Relaxed structures: Fm-3m SrO(100) on P2/c ScTaO4(110)

6 cells of SrO(100) on 2 of ScTaO4(110), with [001] along [001]; the film is strained by −0.6% and −3.9% in the plane and +1.4% along its normal. The learned potential PET-MAD placed the film on the substrate, for up to three pairs of terminations. DFT then relaxed up to 6 Å on each side of the interface, with the rest of the substrate held and the rest of the film rigid, and the same atoms of each slab alone.

The interface (122 O, 20 Sc, 42 Sr and 20 Ta atoms), relaxed in r2SCAN+rVV10:
204
Lattice="5.1084 0 0 -0.2442 14.8684 0 0 0 50.4" pbc="T T F"
O 1.364 0.898 7.062
O 1.822 4.347 7.126
O 1.242 8.332 7.062
O 1.7 11.781 7.126
Sc 1.596 6.354 7.695
Sc 1.474 13.788 7.695
Ta 1.345 2.64 7.806
Ta 1.222 10.075 7.806
O 4.725 3.022 8.219
O 4.603 10.456 8.219
O 3.352 6.916 8.316
O 3.229 14.351 8.316
O 2.232 2.359 9.44
O 2.11 9.793 9.44
O 0.611 6.033 9.453
O 0.489 13.467 9.453
Ta 4.027 6.923 10.042
Ta 3.905 14.357 10.042
Sc 4.025 3.192 10.09
Sc 3.903 10.627 10.09
O 4.88 1.213 10.29
O 3.115 5.03 10.324
O 4.758 8.648 10.29
O 2.993 12.464 10.324
O 0.668 3.717 11.141
O 2.382 7.325 11.095
O 0.546 11.152 11.141
O 2.26 14.759 11.095
Sc 1.496 1.682 11.355
Ta 1.472 5.409 11.356
Sc 1.373 9.116 11.355
Ta 1.349 12.844 11.356
O 4.951 6.382 11.886
O 4.829 13.817 11.886
O 3.219 2.675 12.01
O 3.097 10.109 12.01
O 2.223 5.328 13.084
O 2.101 12.762 13.084
O 0.537 1.627 13.184
O 0.415 9.061 13.184
Ta 4.014 2.616 13.719
Sc 3.953 6.332 13.72
Ta 3.892 10.05 13.719
Sc 3.831 13.766 13.72
O 4.777 4.335 13.924
O 4.655 11.769 13.924
O 3.092 0.713 13.957
O 2.97 8.148 13.957
O 2.383 2.98 14.783
O 0.575 6.793 14.816
O 2.261 10.414 14.783
O 0.453 14.227 14.816
Ta 1.46 1.078 15.02
Sc 1.399 4.796 15.02
Ta 1.338 8.512 15.02
Sc 1.277 12.23 15.02
O 4.937 2.066 15.556
O 4.815 9.5 15.556
O 3.13 5.8 15.656
O 3.007 13.234 15.656
O 2.223 0.995 16.75
O 2.101 8.429 16.75
O 0.415 4.729 16.85
O 0.293 12.163 16.85
Sc 3.953 1.999 17.386
Ta 3.892 5.717 17.385
Sc 3.831 9.433 17.386
Ta 3.77 13.151 17.385
O 4.777 0.002 17.59
O 2.97 3.815 17.623
O 4.655 7.436 17.59
O 2.847 11.249 17.623
O 2.261 6.082 18.449
O 2.139 13.516 18.449
O 0.575 2.46 18.481
O 0.453 9.895 18.481
Sc 1.399 0.463 18.685
Ta 1.338 4.179 18.686
Sc 1.277 7.897 18.685
Ta 1.216 11.614 18.686
O 4.815 5.168 19.222
O 4.693 12.602 19.222
O 3.129 1.467 19.322
O 3.007 8.901 19.322
O 2.06 4.117 20.41
O 1.999 11.529 20.436
O 0.439 0.398 20.521
O 0.298 7.812 20.484
Ta 3.907 1.403 21.044
Sc 3.786 5.105 20.969
Ta 3.822 8.878 21.019
Sc 3.736 12.492 21.139
O 4.651 3.123 21.201
O 2.86 6.931 21.259
O 4.618 10.554 21.25
O 2.769 14.333 21.414
O 2.286 1.794 22.089
O 0.364 13.001 22.237
Sc 1.257 3.538 22.34
O 0.292 5.553 22.254
Ta 1.239 7.218 22.317
O 2.29 9.14 22.26
Ta 1.087 14.747 22.375
Sc 1.235 11.018 22.526
O 2.933 4.618 22.82
O 4.851 8.393 22.812
O 4.817 0.926 22.851
O 2.98 11.8 23.126
O 1.917 7.044 24.024
O 1.849 0.11 24.153
O 0.384 3.546 24.185
Ta 4.07 4.772 24.322
Sc 3.544 8.12 24.29
O 0.477 11.148 24.473
Sc 3.79 0.431 24.568
Ta 3.857 11.583 24.913
O 4.5 6.471 25.013
O 3.926 13.482 25.096
O 3.149 9.761 25.185
O 2.997 3.999 25.523
O 3.92 1.34 26.255
Sr 1.266 2.197 26.254
O 3.747 11.591 26.901
Sr 1.036 6.554 27.336
Sr 1.153 11.488 27.433
Sr 3.704 14.074 27.57
Sr 3.607 8.984 27.695
O 1.154 13.863 27.749
O 0.987 4.032 27.758
Sr 3.635 4.193 27.843
O 1.024 9.021 27.787
O 3.565 6.581 27.862
Sr 1.056 14.06 30.147
Sr 1.073 9.02 30.246
O 3.623 9.129 30.238
O 1.076 11.526 30.193
O 3.614 14.021 30.185
O 3.682 4.047 30.303
Sr 1.134 4.068 30.268
Sr 3.651 6.588 30.326
Sr 3.775 1.605 30.447
O 1.09 6.554 30.36
Sr 3.627 11.565 30.396
O 1.222 1.619 30.486
Sr 1.21 1.62 32.913
O 3.764 1.62 32.913
O 1.169 4.098 32.913
Sr 3.724 4.098 32.913
Sr 1.129 6.576 32.913
O 3.683 6.576 32.913
O 1.088 9.054 32.913
Sr 3.642 9.054 32.913
Sr 1.047 11.532 32.913
O 3.602 11.532 32.913
O 1.007 14.01 32.913
Sr 3.561 14.01 32.913
O 1.21 1.62 35.524
Sr 3.764 1.62 35.524
Sr 1.169 4.098 35.524
O 3.724 4.098 35.524
O 1.129 6.576 35.524
Sr 3.683 6.576 35.524
Sr 1.088 9.054 35.524
O 3.642 9.054 35.524
O 1.047 11.532 35.524
Sr 3.602 11.532 35.524
Sr 1.007 14.01 35.524
O 3.561 14.01 35.524
Sr 1.21 1.62 38.136
O 3.764 1.62 38.136
O 1.169 4.098 38.136
Sr 3.724 4.098 38.136
Sr 1.129 6.576 38.136
O 3.683 6.576 38.136
O 1.088 9.054 38.136
Sr 3.642 9.054 38.136
Sr 1.047 11.532 38.136
O 3.602 11.532 38.136
O 1.007 14.01 38.136
Sr 3.561 14.01 38.136
O 1.208 1.619 40.741
Sr 3.765 1.619 40.747
Sr 1.17 4.097 40.747
O 3.722 4.097 40.741
O 1.127 6.575 40.741
Sr 3.684 6.575 40.747
Sr 1.089 9.053 40.747
O 3.64 9.053 40.741
O 1.046 11.531 40.741
Sr 3.602 11.531 40.747
Sr 1.007 14.009 40.747
O 3.559 14.009 40.741
Sr 1.209 1.616 43.337
O 3.763 1.614 43.253
O 1.168 4.092 43.253
Sr 3.723 4.094 43.337
Sr 1.128 6.572 43.337
O 3.681 6.57 43.253
O 1.086 9.048 43.253
Sr 3.641 9.05 43.337
Sr 1.046 11.528 43.337
O 3.6 11.526 43.253
O 1.005 14.004 43.253
Sr 3.56 14.006 43.337

The strained slab of Fm-3m SrO(100) alone (42 O and 42 Sr atoms), relaxed in r2SCAN+rVV10:
84
Lattice="5.1084 0 0 -0.2442 14.8684 0 0 0 28.8" pbc="T T F"
Sr 1.224 1.606 6.609
Sr 3.738 4.084 6.608
Sr 1.143 6.562 6.608
Sr 3.656 9.041 6.608
Sr 1.061 11.519 6.609
Sr 3.575 13.997 6.608
O 3.779 1.606 6.674
O 1.184 4.084 6.674
O 3.697 6.562 6.674
O 1.102 9.04 6.674
O 3.616 11.518 6.674
O 1.021 13.996 6.674
O 1.224 1.607 9.162
Sr 3.779 1.608 9.19
Sr 1.184 4.086 9.19
O 3.738 4.085 9.162
O 1.143 6.564 9.162
Sr 3.697 6.564 9.19
Sr 1.102 9.041 9.19
O 3.656 9.041 9.162
O 1.061 11.52 9.162
Sr 3.616 11.52 9.19
Sr 1.021 13.998 9.19
O 3.575 13.998 9.162
Sr 1.225 1.609 11.79
O 3.78 1.609 11.79
O 1.185 4.087 11.79
Sr 3.739 4.087 11.79
Sr 1.144 6.565 11.79
O 3.698 6.565 11.79
O 1.103 9.043 11.79
Sr 3.657 9.043 11.79
Sr 1.062 11.521 11.79
O 3.617 11.521 11.79
O 1.022 13.999 11.79
Sr 3.576 13.999 11.79
O 1.225 1.609 14.401
Sr 3.78 1.609 14.401
Sr 1.185 4.087 14.401
O 3.739 4.087 14.401
O 1.144 6.565 14.401
Sr 3.698 6.565 14.401
Sr 1.103 9.043 14.401
O 3.657 9.043 14.401
O 1.062 11.521 14.401
Sr 3.617 11.521 14.401
Sr 1.022 13.999 14.401
O 3.576 13.999 14.401
Sr 1.225 1.609 17.012
O 3.78 1.609 17.012
O 1.185 4.087 17.012
Sr 3.739 4.087 17.012
Sr 1.144 6.565 17.012
O 3.698 6.565 17.012
O 1.103 9.043 17.012
Sr 3.657 9.043 17.012
Sr 1.062 11.521 17.012
O 3.617 11.521 17.012
O 1.022 13.999 17.012
Sr 3.576 13.999 17.012
O 1.224 1.608 19.618
Sr 3.78 1.608 19.623
Sr 1.185 4.086 19.623
O 3.737 4.086 19.618
O 1.142 6.564 19.618
Sr 3.699 6.564 19.623
Sr 1.104 9.042 19.623
O 3.656 9.042 19.618
O 1.061 11.52 19.618
Sr 3.617 11.52 19.623
Sr 1.022 13.998 19.623
O 3.574 13.998 19.618
O 3.778 1.603 22.13
O 1.183 4.081 22.13
O 3.696 6.559 22.13
O 1.102 9.037 22.13
O 3.615 11.515 22.13
O 1.02 13.993 22.13
Sr 1.224 1.605 22.214
Sr 3.738 4.083 22.214
Sr 1.143 6.561 22.214
Sr 3.656 9.04 22.214
Sr 1.061 11.518 22.214
Sr 3.575 13.996 22.214
